Relaxed surfaces of Ti2ZnN (P-3m1)

Miller indices refer to the conventional cell with roughly a = 3.0 Å, c = 13.5 Å. A slab's termination, or an adsorbate's site, needn't be the most stable one. Unless it was free, the lattice is the bulk crystal's, which may come from another functional.

A (0001) slab with H added as an adsorbate (1 H, 6 N, 12 Ti and 6 Zn atoms), relaxed in RPBE with the first 15 atoms held:
25
Lattice="0 5.2398 0 -4.5378 2.6199 0 0 0 26.2532" pbc="T T F"
Zn -1.513 0.873 6.124
Zn -3.025 3.493 6.124
Zn 0 3.493 6.124
Ti -3.025 1.747 8.299
Ti 0 1.747 8.299
Ti -1.513 4.367 8.299
N 0 0 9.457
N -1.513 2.62 9.457
N -3.025 5.24 9.457
Ti -1.513 0.873 10.631
Ti -3.025 3.493 10.631
Ti 0 3.493 10.631
Ti -3.025 1.747 13.122
Ti 0 1.747 13.122
Ti -1.513 4.367 13.122
N -4.529 2.615 14.297
N -1.513 2.63 14.297
N -3.034 5.235 14.297
Ti -1.513 0.873 15.356
Ti -3.025 3.493 15.502
Ti 0 3.493 15.502
Zn -2.989 1.726 17.65
Zn -0.037 1.725 17.65
Zn -1.513 4.409 17.65
H -1.512 0.873 18.582

A (0001) slab with H added as an adsorbate (1 H, 6 N, 12 Ti and 6 Zn atoms), relaxed in RPBE with the first 15 atoms held:
25
Lattice="0 5.2398 0 -4.5378 2.6199 0 0 0 26.2532" pbc="T T F"
Zn -1.513 0.873 6.124
Zn -3.025 3.493 6.124
Zn 0 3.493 6.124
Ti -3.025 1.747 8.299
Ti 0 1.747 8.299
Ti -1.513 4.367 8.299
N 0 0 9.457
N -1.513 2.62 9.457
N -3.025 5.24 9.457
Ti -1.513 0.873 10.631
Ti -3.025 3.493 10.631
Ti 0 3.493 10.631
Ti -3.025 1.747 13.122
Ti 0 1.747 13.122
Ti -1.513 4.367 13.122
N 0 0.008 14.307
N -1.506 2.616 14.307
N -3.032 5.236 14.307
Ti -3.025 3.493 15.445
Ti 0 3.494 15.445
Ti -1.513 6.113 15.445
Zn -3.025 1.747 17.578
Zn -1.513 4.367 17.578
Zn 0 1.747 17.708
H 0 1.747 19.29

A (0001) slab (6 N, 12 Ti and 6 Zn atoms), relaxed in RPBE with the first 15 atoms held:
24
Lattice="0 5.2398 0 -4.5378 2.6199 0 0 0 26.2532" pbc="T T F"
Zn -1.513 0.873 6.124
Zn -3.025 3.493 6.124
Zn 0 3.493 6.124
Ti -3.025 1.747 8.299
Ti 0 1.747 8.299
Ti -1.513 4.367 8.299
N 0 0 9.457
N -1.513 2.62 9.457
N -3.025 5.24 9.457
Ti -1.513 0.873 10.631
Ti -3.025 3.493 10.631
Ti 0 3.493 10.631
Ti -3.025 1.747 13.122
Ti 0 1.747 13.122
Ti -1.513 4.367 13.122
N 0 0 14.3
N -1.513 2.62 14.3
N -3.025 5.24 14.3
Ti -1.513 0.873 15.457
Ti -3.025 3.493 15.461
Ti 0 3.493 15.461
Zn -3.008 1.737 17.629
Zn -0.017 1.737 17.629
Zn -1.513 4.386 17.629
